Relaxed structures from a DFT study of one Au atom on free-standing monolayer 1H-WSe2 with one W vacancy

They can include metastable forms and reference structures, such as a clean host or a free molecule. Learned potentials proposed many of the starting structures, and made any amorphous part.

A slab (Se54W26), relaxed in r2SCAN+rVV10:
80
Lattice="14.8463 8.5715 0 -14.8463 8.5715 0 0 0 17" pbc="T T F"
Se -0.001 2.097 6.68
Se -1.666 4.836 6.826
Se 1.664 4.836 6.826
Se -4.944 4.757 6.866
Se 4.942 4.756 6.866
Se -9.854 7.588 6.895
Se -6.586 7.61 6.884
Se 6.584 7.61 6.884
Se 9.852 7.588 6.895
Se -3.297 7.651 6.876
Se -0.001 7.669 6.87
Se 3.295 7.651 6.876
Se -11.564 10.437 6.863
Se 11.562 10.438 6.863
Se -8.252 10.464 6.88
Se -4.957 10.479 6.894
Se -1.639 10.516 6.91
Se 1.637 10.516 6.91
Se 4.955 10.479 6.894
Se 8.25 10.464 6.88
Se -6.609 13.322 6.894
Se -3.306 13.336 6.933
Se 3.304 13.336 6.933
Se 6.608 13.322 6.894
Se -13.225 7.655 7.036
Se 13.224 7.655 7.037
Se -0.001 13.42 7.014
W -1.61 2.902 8.446
W 1.608 2.902 8.446
W -4.932 2.847 8.529
W 4.93 2.847 8.53
W -6.58 5.703 8.549
W -3.305 5.735 8.528
W -0.001 5.744 8.503
W 3.303 5.734 8.528
W 6.578 5.703 8.549
W -9.869 5.699 8.58
W 9.868 5.699 8.58
W -11.508 8.512 8.555
W 11.506 8.513 8.555
W -8.225 8.566 8.557
W -4.948 8.57 8.553
W -1.649 8.592 8.554
W 1.647 8.592 8.553
W 4.946 8.57 8.553
W 8.223 8.565 8.557
W -6.618 11.418 8.558
W -3.317 11.414 8.576
W 3.315 11.413 8.576
W 6.616 11.418 8.558
W -0.001 11.452 8.605
W -1.725 14.297 8.67
W 1.724 14.297 8.67
Se -0.001 1.776 9.968
Se -3.234 1.894 10.152
Se 3.232 1.894 10.152
Se -8.211 4.746 10.229
Se -4.923 4.747 10.204
Se 4.921 4.747 10.204
Se 8.209 4.746 10.229
Se -1.638 4.765 10.161
Se 1.636 4.765 10.161
Se -9.852 7.608 10.24
Se -6.581 7.604 10.222
Se -3.293 7.619 10.214
Se -0.001 7.618 10.206
Se 3.291 7.619 10.214
Se 6.579 7.604 10.221
Se 9.85 7.608 10.24
Se -8.277 10.473 10.217
Se -4.975 10.46 10.232
Se -1.659 10.474 10.245
Se 1.657 10.474 10.245
Se 4.973 10.46 10.232
Se 8.275 10.473 10.217
Se -13.081 7.554 10.32
Se 13.079 7.554 10.319
Se -3.375 13.281 10.273
Se 3.374 13.281 10.273
Se -0.001 13.357 10.292
